Relaxed structures from a DFT study of one N2 molecule in amorphous HfO2

They can include metastable forms, forms that only their symmetry keeps from distorting, and reference structures, such as a clean host or a free molecule. Many lattices were held, and may come from another functional. Learned potentials proposed many of the starting structures, and made any amorphous part.

A cell of the film with one added N2 (36 Hf, 2 N and 72 O atoms), relaxed in r2SCAN+rVV10:
110
Lattice="10.9357 -0.0286 -0.0295 -0.025 11.1974 -0.152 -0.031 -0.1551 10.9693" pbc="T T T"
O 3.479 9.009 0.015
O 4.371 6.323 0.114
Hf 10.424 8.082 0.127
O 10.316 0.843 0.298
O 7.764 0.674 0.455
Hf 8.162 5.591 0.515
O 2.958 4.314 0.76
O 2.268 0.137 1.08
O 9.312 4.042 1.095
O 1.31 7.387 1.055
Hf 5.112 8.141 1.069
Hf 4.917 4.368 1.243
O 5.583 10.269 1.336
Hf 6.003 1.146 1.41
O 4.299 2.373 1.381
O 6.685 6.803 1.387
Hf 2.3 2.183 1.513
Hf 2.032 9.255 1.505
O 9.62 6.818 1.593
Hf 9.132 10.861 1.587
O 0.559 3.289 1.772
O 6.554 3.083 1.904
O 10.73 9.282 1.954
O 3.462 7.973 2.332
N 1.398 5.532 2.541
O 8.193 9.319 2.631
N 2.494 5.514 2.749
O 7.689 0.658 2.877
O 8.123 5.258 2.871
Hf 10.224 4.449 2.972
O 5.195 5.097 3.108
O 5.655 8.407 3.113
O 5.212 0.693 3.32
O 10.114 0.278 3.444
O 1.948 1.585 3.444
Hf 9.677 7.984 3.396
Hf 6.452 10.221 3.356
Hf 6.666 6.654 3.512
O 2.307 9.833 3.501
Hf 7.15 3.644 3.7
O 9.079 3.027 3.84
O 10.548 6.244 4.129
Hf 0.879 11.01 4.27
Hf 3.725 8.381 4.386
O 0.721 4.065 4.521
O 8.091 7.48 4.603
O 10.706 9.153 4.701
Hf 8.797 1.17 4.848
O 4.118 3.116 4.797
O 2.768 6.529 4.85
Hf 5.006 1.347 5.132
O 6.867 2.226 5.075
O 6.61 5.04 5.096
O 5.281 7.088 5.089
O 7.231 10.938 5.103
Hf 1.982 2.637 5.249
Hf 4.303 5.186 5.237
O 4.902 10.065 5.196
O 0.213 1.553 5.331
Hf 0.994 5.816 5.638
O 3.054 0.815 5.652
O 2.758 8.783 6.091
O 9.45 10.964 6.196
O 2.604 4.445 6.3
O 1.085 10.704 6.473
O 9.124 2.335 6.611
Hf 6.815 6.381 6.681
O 0.204 7.326 6.733
Hf 10.528 9.284 6.752
Hf 6.441 10.166 6.8
Hf 3.173 10.483 6.849
O 7.085 8.343 7.032
O 4.939 5.583 7.071
O 5.348 0.911 7.189
O 8.537 5.425 7.212
Hf 10.752 1.197 7.285
O 1.577 2.265 7.383
O 0.381 4.893 7.432
O 4.795 9.686 7.932
Hf 8.43 3.485 8.119
O 6.438 3.83 8.099
O 9.433 8.279 8.158
Hf 2.09 3.99 8.32
Hf 10.124 6.293 8.307
O 7.48 10.391 8.526
O 10.595 10.816 8.549
Hf 5.575 2.093 8.774
O 6.564 6.589 8.754
O 4.016 3.369 8.933
O 3.015 5.758 8.927
O 2.738 10.831 8.87
O 10.003 2.088 9.026
O 7.546 1.854 9.102
Hf 5.068 5.295 9.124
Hf 7.628 8.37 9.212
O 9.28 4.501 9.65
O 0.486 6.827 9.747
Hf 8.789 0.346 9.762
Hf 4.49 10.12 9.871
O 1.025 4.381 10.021
Hf 1.142 -0.006 10.246
O 8.756 6.898 10.15
O 5.925 8.698 10.238
O 5.227 0.797 10.331
O 1.521 1.976 10.548
O 6.277 4.458 10.711
O 0.851 9.357 10.667
O 8.926 9.486 10.68
Hf 10.638 3.054 10.783
Hf 2.21 5.91 10.793

A cell of the film with one added N2 (36 Hf, 2 N and 72 O atoms), relaxed in r2SCAN+rVV10:
110
Lattice="10.7295 0.3546 -0.2047 0.3523 11.1842 -0.2628 -0.1963 -0.2633 11.0769" pbc="T T T"
O 10.361 7.83 -0.203
O 10.254 10.969 -0.146
O 1.221 2.092 0.221
O 3.972 4.397 0.434
O 5.757 9.908 0.476
Hf 0.743 5.844 0.602
O 9.102 3.536 0.843
Hf 1.618 10.991 0.754
Hf 6.523 8.086 0.91
O 7.452 5.391 1.149
O 5.089 6.585 1.052
Hf 9.739 9.327 1.149
Hf 5.189 0.658 1.159
Hf 8.934 1.509 1.178
Hf 2.857 2.78 1.235
O 3.117 0.559 1.318
O 2.534 6.886 1.298
O 1.072 9.307 1.641
Hf 5.674 4.536 1.665
O 6.981 1.493 1.841
O 1.7 4.307 1.87
O 10.299 5.86 2.038
O 8.186 8.166 1.99
O 4.735 2.618 2.167
O 0.135 0.832 2.312
O 9.122 10.928 2.268
Hf 8.791 4.524 2.699
O 5.674 8.393 2.696
Hf 4.025 7.16 2.828
O 10.274 8.539 3.027
O 9.145 2.566 3.119
O 3.325 9.174 3.091
O 5.208 0.11 3.172
N 2.426 1.738 3.313
O 6.857 3.785 3.261
O 4.965 5.427 3.369
Hf 1.436 8.698 3.604
Hf 1.107 4.973 3.695
Hf 9.747 0.854 3.928
Hf 6.157 1.799 3.872
O 2.196 6.659 3.917
Hf 8.496 8.139 3.995
N 2.53 0.947 4.09
O 7.858 6.12 4.109
Hf 5.006 9.738 4.222
O 1.008 10.513 4.329
O 10.138 4.766 4.365
O 2.448 3.779 4.493
O 7.836 1.049 4.868
O 4.462 7.709 4.859
O 6.932 9.195 4.874
Hf 6.218 4.94 5.038
O 5.186 3.123 5.164
O 9.872 7.309 5.267
O 9.363 9.781 5.383
O 5.488 0.355 5.618
O 10.578 1.748 5.644
O 1.572 8.34 5.644
O 7.982 3.823 5.768
O 3.64 10.252 5.809
Hf 9.063 5.614 6.006
Hf 7.709 10.79 5.96
Hf 3.369 3.643 6.172
Hf 3.071 7.028 6.15
Hf 1.472 0.182 6.267
O 2.941 1.714 6.336
O 4.619 5.386 6.362
O 2.01 5.286 6.59
O 7.115 6.085 6.614
Hf 10.631 8.643 6.66
Hf 9.253 2.684 6.937
O 10.318 4.39 7.126
Hf 4.329 0.385 7.351
O 0.804 10.129 7.36
O 8.415 0.863 7.595
O 9.89 6.816 7.705
O 4.095 7.788 7.677
O 6.629 10.976 7.755
O 1.534 7.467 7.983
O 5.048 2.253 8.11
Hf 5.812 6.689 8.114
O 2.399 0.312 8.158
O 7.105 8.323 8.177
Hf 0.933 5.302 8.306
O 10.598 1.912 8.394
O 9.572 9.378 8.364
O 8.034 3.328 8.543
O 2.391 3.461 8.516
Hf 2.604 9.313 8.57
O 4.46 10.116 8.646
Hf 10.187 11.255 8.879
Hf 6.886 1.631 9.032
O 4.519 5.456 9.183
Hf 8.795 7.641 9.287
Hf 1.667 1.702 9.42
O 7.499 6.081 9.508
Hf 6.193 9.648 9.495
Hf 4.339 3.515 9.615
O 1.429 10.732 9.77
O 10.147 5.029 9.998
O 1.857 5.629 10.043
O 5.399 7.71 10.007
O 8.494 1.302 10.187
Hf 8.194 4.326 10.323
O 2.759 8.521 10.331
O 5.981 0.441 10.429
O 6.228 3.274 10.409
O 3.5 1.855 10.472
Hf 3.496 6.707 10.623
O 7.874 8.851 10.701

A cell of the film with one added N2 (36 Hf, 2 N and 72 O atoms), relaxed in r2SCAN+rVV10:
110
Lattice="10.7295 0.3546 -0.2047 0.3523 11.1842 -0.2628 -0.1963 -0.2633 11.0769" pbc="T T T"
O 8.073 9.103 -0.297
O 10.412 8.068 -0.039
O 10.247 11.075 0.036
O 3.872 4.517 0.301
O 1.235 2.267 0.38
N 3.798 8.988 0.644
N 3.054 9.806 0.582
O 5.87 10.037 0.561
Hf 0.745 6.056 0.7
O 9.086 3.647 0.89
O 5.096 6.634 1.027
Hf 6.554 8.133 0.977
O 7.495 5.627 1.062
Hf 1.199 0.2 1.23
Hf 5.116 0.844 1.185
Hf 8.892 1.614 1.198
O 2.496 7.042 1.248
Hf 9.78 9.472 1.343
Hf 5.666 4.612 1.418
Hf 2.837 3.013 1.495
O 6.963 1.603 1.693
O 3.036 0.871 1.758
O 1.601 4.57 1.766
O 4.828 2.769 1.954
O 8.189 8.347 2.132
O 1.061 9.737 2.066
O 10.248 6.041 2.162
O 9.088 11.103 2.401
O 0.037 1.263 2.485
Hf 8.737 4.682 2.682
O 5.627 8.438 2.727
Hf 4.002 7.134 2.805
O 6.799 4.071 3.106
O 4.594 5.197 3.103
O 5.39 0.297 3.225
O 8.701 2.562 3.221
O 10.344 8.685 3.193
O 3.394 9.106 3.436
O 2.383 3.155 3.569
Hf 6.676 1.981 3.742
Hf 1.054 4.874 3.721
O 2.117 6.706 3.915
Hf 1.493 8.851 3.928
Hf 9.867 0.998 3.965
O 7.827 6.201 4.135
Hf 8.604 8.14 4.107
Hf 5.174 9.936 4.183
O 10.037 4.648 4.296
O 1.039 10.67 4.702
O 5.314 3.037 4.796
O 4.695 6.957 4.779
Hf 5.941 5.145 4.856
O 6.993 9.217 4.86
O 8.071 1.062 5.154
Hf 3.385 3.239 5.287
O 10.021 7.141 5.27
O 10.555 2.072 5.585
O 1.955 4.689 5.582
O 5.641 0.337 5.718
O 7.84 3.797 5.702
O 9.379 9.524 5.674
Hf 3.022 6.461 5.938
O 1.84 8.297 5.945
O 3.929 10.065 5.95
Hf 8.928 5.569 5.997
Hf 7.78 10.717 6.099
O 2.908 1.55 6.152
O 4.383 4.86 6.222
O 6.948 6.066 6.568
Hf 1.185 0.505 6.667
Hf 9.027 2.623 6.835
Hf 10.713 8.387 6.799
O 10.128 4.302 7.104
O 4.173 7.527 7.319
Hf 4.419 0.356 7.363
O 1.463 6.446 7.481
O 0.91 9.966 7.497
O 8.504 0.79 7.72
O 9.69 6.759 7.736
Hf 2.944 9.129 7.83
O 6.709 10.994 7.853
O 2.523 0.321 8.234
O 5.085 2.213 8.176
Hf 5.894 6.78 8.16
O 7.203 8.376 8.24
O 0.09 1.371 8.354
Hf 0.703 4.963 8.522
O 8.011 3.329 8.558
O 9.775 9.249 8.553
O 4.578 10.002 8.586
O 2.198 3.426 8.736
Hf 10.284 11.17 8.966
Hf 6.905 1.634 9.102
O 4.523 5.468 9.122
Hf 8.866 7.595 9.44
O 2.588 8.107 9.436
Hf 4.225 3.518 9.518
O 7.436 6.105 9.502
Hf 1.741 1.597 9.637
Hf 6.265 9.692 9.585
O 9.99 5.305 10.007
O 5.375 7.793 10.018
O 1.4 10.914 10.004
O 1.726 5.636 10.108
O 8.583 1.362 10.212
Hf 8.105 4.394 10.342
O 5.96 0.509 10.468
O 6.17 3.391 10.474
Hf 3.458 6.656 10.505
O 3.556 1.812 10.585

A cell of the film with one added N2 (36 Hf, 2 N and 72 O atoms), relaxed in r2SCAN+rVV10:
110
Lattice="10.7295 0.3546 -0.2047 0.3523 11.1842 -0.2628 -0.1963 -0.2633 11.0769" pbc="T T T"
O 8.052 8.957 -0.273
O 10.547 11.202 -0.013
O 10.387 8.057 0.084
O 3.818 4.518 0.353
O 1.265 2.179 0.543
O 5.742 10.007 0.489
Hf 0.799 6.102 0.709
O 5.028 6.724 0.945
O 9.332 3.826 0.991
O 7.508 5.653 1.011
Hf 6.525 8.171 0.969
Hf 5.156 0.862 1.097
O 2.527 7.234 1.126
Hf 9.064 1.771 1.165
Hf 5.657 4.685 1.349
Hf 9.785 9.519 1.379
O 7.066 1.626 1.523
Hf 1.406 0.17 1.557
Hf 2.9 3.02 1.552
O 1.625 4.595 1.747
O 3.188 0.88 1.974
O 4.937 2.785 1.968
O 1.128 9.585 2.007
O 10.305 6.155 2.218
O 8.154 8.452 2.174
O 9.185 11.222 2.283
O 0.168 1.296 2.662
Hf 8.747 4.795 2.679
O 5.597 8.456 2.719
Hf 3.974 7.181 2.753
O 6.805 4.163 3.019
O 4.579 5.25 3.036
O 5.531 0.294 3.129
O 8.727 2.626 3.162
O 10.257 8.914 3.304
O 3.362 9.178 3.37
Hf 6.664 2.076 3.528
O 2.387 3.151 3.565
Hf 1.042 4.863 3.692
O 2.089 6.692 3.817
Hf 1.486 8.844 3.937
Hf 9.841 1.035 4.015
O 7.798 6.287 4.1
Hf 8.535 8.219 4.138
Hf 5.142 10.027 4.077
O 10.021 4.652 4.301
O 5.276 3.032 4.681
Hf 5.913 5.143 4.797
O 4.629 6.958 4.754
O 6.926 9.298 4.811
O 1.011 10.656 4.752
O 7.956 1.102 4.981
O 10.011 7.148 5.186
Hf 3.381 3.174 5.281
O 7.677 3.927 5.514
O 1.943 4.633 5.542
O 5.486 0.37 5.659
O 10.419 1.958 5.797
Hf 8.882 5.634 5.946
Hf 3.017 6.35 5.876
O 1.879 8.158 5.869
O 9.261 9.507 5.893
O 3.811 10.089 5.887
Hf 7.689 10.832 6.02
O 2.776 1.552 6.201
O 4.381 4.793 6.183
O 6.895 6.117 6.505
Hf 8.754 2.768 6.691
Hf 1.115 0.444 6.803
Hf 10.732 8.235 6.768
O 10.059 4.26 7.082
O 4.131 7.344 7.349
Hf 4.366 0.391 7.353
O 1.429 6.335 7.442
O 1.064 9.738 7.442
O 8.172 1.096 7.535
Hf 3.099 9.015 7.546
O 9.569 6.647 7.64
O 6.614 11.006 7.744
O 4.968 2.25 8.187
Hf 5.959 6.685 8.21
O 2.548 0.278 8.297
O 7.272 8.276 8.312
O 7.79 3.493 8.386
O 4.642 9.88 8.396
Hf 0.63 4.901 8.527
O 10.316 8.659 8.746
O 0.191 0.794 8.75
O 2.059 3.352 8.869
N 9.293 10.753 8.865
Hf 6.841 1.716 9.021
O 4.428 5.499 9.159
N 8.294 10.48 9.261
O 2.366 8.422 9.423
O 7.39 5.951 9.482
Hf 8.879 7.381 9.511
Hf 6.231 9.671 9.545
Hf 0.726 9.923 9.473
Hf 4.146 3.568 9.573
Hf 1.767 1.503 9.806
O 9.951 5.382 10.001
O 1.698 5.748 10.046
O 5.282 7.817 9.958
O 5.852 0.51 10.346
O 8.325 2.014 10.358
Hf 8.102 4.206 10.374
Hf 3.376 6.874 10.404
O 6.057 3.499 10.48
O 2.191 10.779 10.488
O 3.599 1.825 10.712

A cell of the film with one added N2 (36 Hf, 2 N and 72 O atoms), relaxed in r2SCAN+rVV10:
110
Lattice="10.7295 0.3546 -0.2047 0.3523 11.1842 -0.2628 -0.1963 -0.2633 11.0769" pbc="T T T"
O 8.055 8.963 -0.287
O 10.552 11.165 -0.012
O 10.365 7.976 0.077
O 3.837 4.484 0.36
O 5.724 9.996 0.461
O 1.277 2.128 0.602
Hf 0.822 6.053 0.704
O 5.024 6.725 0.926
O 9.319 3.806 1.034
O 7.533 5.661 1.012
Hf 6.509 8.182 0.95
Hf 5.184 0.834 1.093
O 2.534 7.226 1.097
Hf 9.092 1.753 1.217
Hf 5.672 4.707 1.339
Hf 9.803 9.488 1.334
O 7.081 1.635 1.483
Hf 1.41 0.142 1.625
Hf 2.943 2.979 1.577
O 1.705 4.572 1.743
O 3.216 0.841 2.004
O 4.971 2.779 1.983
O 1.129 9.544 2.016
O 8.119 8.506 2.138
O 10.357 6.057 2.17
O 9.098 11.152 2.257
Hf 8.773 4.819 2.718
Hf 3.965 7.18 2.733
O 5.585 8.469 2.714
O 0.106 1.131 2.759
O 6.82 4.224 3.011
O 4.581 5.258 3.023
O 5.573 0.278 3.126
O 8.74 2.616 3.181
O 10.307 8.67 3.167
O 3.33 9.133 3.384
Hf 6.641 2.154 3.45
O 2.419 3.094 3.581
Hf 1.112 4.824 3.674
O 2.1 6.654 3.82
Hf 1.441 8.808 3.952
Hf 9.672 0.816 4.126
O 7.84 6.393 4.099
Hf 8.462 8.411 4.094
Hf 5.086 10.037 4.072
O 10.055 4.866 4.377
O 5.303 3.092 4.669
O 4.65 6.958 4.744
O 1.072 10.635 4.737
Hf 5.944 5.189 4.791
O 6.795 9.304 4.945
O 7.793 1.415 5.038
O 9.224 10.246 5.013
Hf 3.426 3.152 5.303
O 7.699 4.085 5.492
O 2.014 4.611 5.518
O 9.751 7.575 5.484
O 5.358 0.471 5.625
O 10.342 1.879 5.818
Hf 3.092 6.323 5.876
O 1.915 8.085 5.904
O 3.792 10.104 5.877
Hf 7.576 11.017 5.896
Hf 8.878 5.745 5.963
O 4.439 4.79 6.213
O 2.74 1.58 6.272
O 6.902 6.183 6.515
Hf 8.697 2.814 6.639
Hf 1.088 0.427 6.787
O 10.059 4.24 7.042
Hf 0.237 7.708 7.178
Hf 4.34 0.406 7.382
O 4.145 7.352 7.362
O 1.015 9.708 7.409
O 8.169 1.115 7.513
O 1.488 6.166 7.457
Hf 3.115 9.044 7.524
O 6.599 11.016 7.708
O 9.681 6.549 7.758
O 4.97 2.24 8.205
Hf 5.962 6.67 8.224
O 2.519 0.193 8.31
O 7.308 8.251 8.314
O 7.771 3.494 8.38
O 4.655 9.871 8.4
Hf 0.603 4.758 8.579
O 0.208 0.759 8.811
O 10.285 8.685 8.775
N 9.287 10.774 8.818
O 2.067 3.276 8.918
Hf 6.874 1.708 9.025
O 4.428 5.48 9.164
N 8.293 10.474 9.208
O 2.31 8.382 9.345
O 7.403 5.928 9.492
Hf 8.869 7.356 9.53
Hf 6.254 9.666 9.519
Hf 0.712 9.961 9.475
Hf 4.16 3.55 9.593
Hf 1.797 1.44 9.863
O 5.285 7.811 9.941
O 9.988 5.257 10.044
O 1.707 5.716 10.027
O 5.879 0.488 10.338
O 8.357 2.008 10.366
Hf 8.12 4.173 10.405
Hf 3.363 6.869 10.371
O 6.065 3.49 10.495
O 2.195 10.723 10.533
O 3.629 1.779 10.742

A cell of the film with one added N2 (36 Hf, 2 N and 72 O atoms), relaxed in r2SCAN+rVV10:
110
Lattice="11.1185 0.2021 -0.3228 0.2036 11.0423 -0.1476 -0.3226 -0.1472 10.8164" pbc="T T T"
O 3.324 0.946 -0.097
O 10.132 9.815 -0.094
O 3.361 7.087 0.106
O 11.16 5.763 0.239
Hf 1.152 1.333 0.277
O 2.005 3.343 0.271
Hf 8.521 8.46 0.386
O 5.186 10.147 0.376
Hf 5.047 8.075 0.476
Hf 6.954 5.312 0.663
O 1.819 10.345 0.703
O 8.264 1.408 0.853
Hf 2.085 5.668 0.895
Hf 3.941 2.822 0.983
Hf 6.664 0.217 1.147
O 8.678 4.366 1.174
O 5.751 3.834 1.329
Hf 0.597 8.788 1.264
O 8.136 6.724 1.494
Hf 9.699 2.655 1.609
Hf 3.596 10.787 1.559
O 5.53 6.464 1.653
O 10.126 7.996 1.659
O 7.11 9.194 1.807
Hf 9.921 5.924 1.902
O 4.97 1.215 2.005
O 3.361 4.595 2.013
O -0.002 1.022 2.118
O 3.929 8.802 2.075
O 2.417 1.56 2.17
O 1.692 7.178 2.191
O 11.035 4.186 2.297
O 7.15 0.411 3.142
Hf 4.959 5.269 3.189
O 0.913 9.49 3.225
O 3.135 10.597 3.617
O 9.477 2.656 3.729
Hf 2.734 8.369 3.719
Hf 1.104 0.61 3.813
Hf 7.247 9.566 3.818
O 9.64 5.781 3.907
Hf 5.397 1.314 4.018
O 4.804 3.306 3.958
O 4.031 6.837 4.011
O 6.848 5.284 4.062
O 10.247 0.226 4.247
O 8.984 8.418 4.188
Hf 10.918 4.062 4.327
Hf 10.749 9.339 4.617
O 5.561 10.466 4.625
O 1.719 4.889 4.668
O 1.257 2.376 4.806
O 6.879 2.032 5.04
O 6.541 7.999 5.007
Hf 8.16 6.652 5.083
O 1.071 7.655 5.056
Hf 8.852 1.399 5.226
Hf 3.05 3.461 5.321
O 3.833 1.543 5.422
O 8.106 10.57 5.461
O 4.537 5.032 5.556
O 3.717 8.708 5.558
Hf 6.433 3.906 5.689
O 1.678 10.785 5.651
Hf 3.824 10.682 5.912
O 10.827 5.026 6.076
Hf 4.765 7.033 6.095
O 8.444 3.395 6.209
Hf 1.27 6.067 6.291
O 10.663 9.756 6.532
O 6.955 5.687 6.569
O 10.232 1.61 6.738
O 8.519 7.681 6.894
Hf 7.19 9.452 6.93
O 2.438 4.005 7.112
O 2.924 6.881 7.199
O 5.525 3.08 7.274
O 5.523 10.532 7.416
O 5.992 7.853 7.576
Hf 0.768 0.052 7.734
O 2.893 0.112 7.903
Hf 9.433 3.144 7.925
O 0.27 6.996 7.92
N 4.668 5.695 8.207
O 8.546 10.052 8.203
O 8.928 5.101 8.38
Hf 7.447 6.526 8.405
Hf 10.404 9.009 8.433
O 1.402 9.305 8.512
O 7.924 2.002 8.761
O 0.01 3.816 8.868
O 10.764 11.061 8.944
O 1.194 1.601 9.008
Hf 2.018 3.424 8.995
Hf 2.266 7.595 9.043
Hf 5.973 2.781 9.107
Hf 10.67 5.92 9.072
Hf 4.423 10.699 9.199
N 4.503 5.547 9.301
O 9.061 7.44 9.436
O 3.972 8.687 9.366
O 6.746 4.588 9.558
O 1.733 5.448 9.557
O 3.973 3.15 9.786
Hf 8.715 0.406 9.889
O 5.619 1.035 10.089
O 6.512 7.184 10.261
O 0.514 7.678 10.279
O 10.043 2.168 10.44
O 7.416 10.039 10.37

A cell of the film with one added N2 (36 Hf, 2 N and 72 O atoms), relaxed in r2SCAN+rVV10:
110
Lattice="11.1185 0.2021 -0.3228 0.2036 11.0423 -0.1476 -0.3226 -0.1472 10.8164" pbc="T T T"
O 3.269 0.906 -0.093
O 3.498 6.957 0.066
O 10.056 9.909 0.174
Hf 1.139 1.287 0.297
O 2.014 3.337 0.251
O 5.848 3.641 0.444
Hf 6.95 5.375 0.429
Hf 8.525 8.478 0.437
O 5.16 10.159 0.414
Hf 5.08 8.078 0.506
O 0.154 5.552 0.576
O 1.832 10.309 0.733
O 8.282 1.33 0.848
Hf 3.977 2.746 0.75
O 8.753 4.384 0.807
Hf 2.196 5.605 0.906
Hf 6.638 0.212 1.129
Hf 0.588 8.767 1.262
O 8.116 6.691 1.442
Hf 9.671 2.644 1.575
O 5.564 6.33 1.621
Hf 3.586 10.788 1.602
O 10.157 7.912 1.661
O 11.072 1.238 1.785
Hf 9.896 5.881 1.791
O 7.092 9.177 1.831
O 3.599 4.499 1.913
O 4.962 1.3 2.019
O 3.954 8.785 2.098
O 2.362 1.518 2.172
O 11.009 4.152 2.234
O 1.781 7.164 2.166
N 7.573 3.118 2.58
N 6.679 3.781 2.588
O 7.114 0.419 3.127
O 0.901 9.484 3.222
Hf 4.967 5.352 3.295
O 3.098 10.585 3.639
Hf 2.718 8.392 3.724
Hf 1.078 0.647 3.83
O 9.526 5.704 3.763
Hf 7.251 9.603 3.844
O 9.639 2.644 3.858
Hf 5.415 1.361 4.042
O 4.818 3.399 4.096
O 4.038 6.878 4.066
O 6.789 5.477 4.213
O 9.003 8.434 4.178
O 10.244 0.221 4.285
Hf 10.978 4.133 4.255
O 1.802 4.919 4.629
Hf 10.768 9.328 4.584
O 5.537 10.506 4.602
O 1.302 2.418 4.808
O 6.938 2.13 4.983
Hf 8.251 6.66 5.114
O 1.128 7.665 5.08
O 6.606 8.089 5.122
Hf 8.888 1.428 5.326
O 3.83 1.555 5.405
Hf 3.075 3.48 5.375
O 8.073 10.612 5.491
O 3.678 8.735 5.591
O 4.565 5.103 5.742
O 1.673 10.845 5.67
Hf 6.431 3.932 5.848
O 10.737 5.279 5.888
Hf 3.808 10.708 5.92
Hf 4.756 7.1 6.145
Hf 1.331 6.062 6.31
O 8.421 3.331 6.404
O 10.674 9.752 6.496
O 7.145 5.675 6.614
O 10.175 1.539 6.902
O 8.612 7.737 6.939
Hf 7.191 9.435 6.94
O 2.303 4.101 7.079
O 5.479 3.015 7.28
O 3.061 6.797 7.318
O 5.499 10.48 7.414
O 5.989 7.808 7.624
Hf 0.771 0.026 7.77
O 2.893 0.16 7.916
O 0.325 6.948 7.932
Hf 9.366 3.083 8.129
O 8.573 10.043 8.203
Hf 10.406 8.938 8.315
Hf 7.46 6.547 8.427
O 1.456 9.247 8.417
O 8.886 5.05 8.646
O -0.036 3.882 8.707
O 7.807 1.998 8.93
Hf 1.925 3.434 8.941
O 1.115 1.594 9.039
O 10.803 10.912 9.031
Hf 10.673 5.927 9.124
Hf 2.311 7.554 9.07
Hf 5.874 2.86 9.195
Hf 4.414 10.689 9.198
O 6.426 4.874 9.26
O 3.979 8.688 9.431
O 3.814 3.021 9.522
O 9.092 7.477 9.48
O 1.727 5.432 9.592
Hf 8.723 0.326 9.912
O 5.516 1.038 10.133
O 6.509 7.237 10.283
O 0.517 7.728 10.262
O 7.357 10.011 10.335
O 10.029 2.149 10.389

A cell of the film with one added N2 (36 Hf, 2 N and 72 O atoms), relaxed in r2SCAN+rVV10:
110
Lattice="11.1185 0.2021 -0.3228 0.2036 11.0423 -0.1476 -0.3226 -0.1472 10.8164" pbc="T T T"
O 3.332 0.968 -0.072
O 3.519 7.028 0.04
Hf 1.263 1.309 0.304
O 2.054 3.321 0.281
O 9.999 9.933 0.301
Hf 8.521 8.444 0.427
O 5.193 10.217 0.376
Hf 6.898 5.343 0.477
Hf 5.121 8.139 0.454
O 0.186 5.473 0.631
O 8.741 4.419 0.661
O 1.891 10.335 0.736
Hf 4.07 2.834 0.849
O 8.377 1.232 0.871
Hf 2.217 5.692 0.908
Hf 6.67 0.247 1.115
Hf 9.693 2.675 1.221
Hf 0.579 8.824 1.238
O 5.841 3.86 1.292
O 8.091 6.67 1.464
O 5.544 6.468 1.593
O 10.191 7.844 1.582
Hf 3.65 10.814 1.62
Hf 9.861 5.85 1.8
O 7.083 9.187 1.782
O 5.011 1.281 2.035
O 3.451 4.554 1.994
O -0.007 1.148 2.066
O 1.789 7.243 2.149
O 4.011 8.823 2.078
O 2.422 1.535 2.206
O 10.742 4.007 2.379
N 8.011 3.116 2.737
O 7.159 0.411 3.129
Hf 5.007 5.348 3.172
O 0.858 9.545 3.192
O 3.065 10.551 3.628
N 7.684 3.518 3.723
Hf 2.737 8.399 3.676
Hf 1.13 0.725 3.806
O 9.571 5.769 3.778
Hf 7.215 9.576 3.806
O 4.051 6.879 4.002
Hf 5.518 1.37 4.062
O 5.013 3.404 4.074
O 6.773 5.627 4.117
O 9.015 8.46 4.104
O 10.213 0.344 4.273
Hf 11.008 4.174 4.387
Hf 10.766 9.38 4.516
O 5.513 10.491 4.538
O 1.882 4.938 4.714
O 1.337 2.462 4.795
O 9.578 2.971 4.954
Hf 8.285 6.691 5.081
O 1.117 7.732 5.057
O 6.603 8.108 5.143
O 3.804 1.527 5.247
O 6.958 1.93 5.282
Hf 3.206 3.488 5.49
O 8.047 10.46 5.489
Hf 8.922 1.224 5.569
O 3.674 8.748 5.565
O 4.607 5.137 5.699
O 1.664 10.916 5.673
Hf 6.411 3.94 5.788
O 10.741 5.439 5.923
Hf 3.798 10.725 5.874
Hf 4.772 7.12 6.07
Hf 1.378 6.13 6.285
O 10.66 9.832 6.436
O 7.234 5.65 6.553
O 8.643 7.72 6.939
Hf 7.157 9.372 6.948
O 5.031 3.048 7.038
O 2.297 4.093 7.129
O 10.034 1.493 7.201
O 7.634 3.242 7.264
O 3.102 6.81 7.305
O 5.534 10.526 7.396
O 5.992 7.741 7.609
Hf 0.805 0.026 7.8
O 2.93 0.186 7.896
O 0.378 6.953 7.96
Hf 10.424 8.892 8.214
O 8.596 10 8.157
O 1.486 9.236 8.329
Hf 9.321 3.063 8.36
Hf 7.493 6.499 8.414
O -0.004 3.865 8.749
O 8.923 5.075 8.745
Hf 5.968 2.826 8.788
Hf 2.002 3.45 9.002
O 1.199 1.585 9.054
Hf 2.349 7.575 9.051
O 10.85 10.785 9.069
O 7.814 1.877 9.191
Hf 10.726 5.925 9.157
Hf 4.462 10.758 9.192
O 6.371 4.751 9.314
O 3.998 8.754 9.387
O 9.116 7.499 9.459
O 1.758 5.445 9.609
O 3.984 3.27 9.703
Hf 8.747 0.193 9.886
O 5.514 1.196 10.106
O 10.107 2.169 10.214
O 6.538 7.205 10.239
O 0.542 7.738 10.268
O 7.324 9.993 10.283
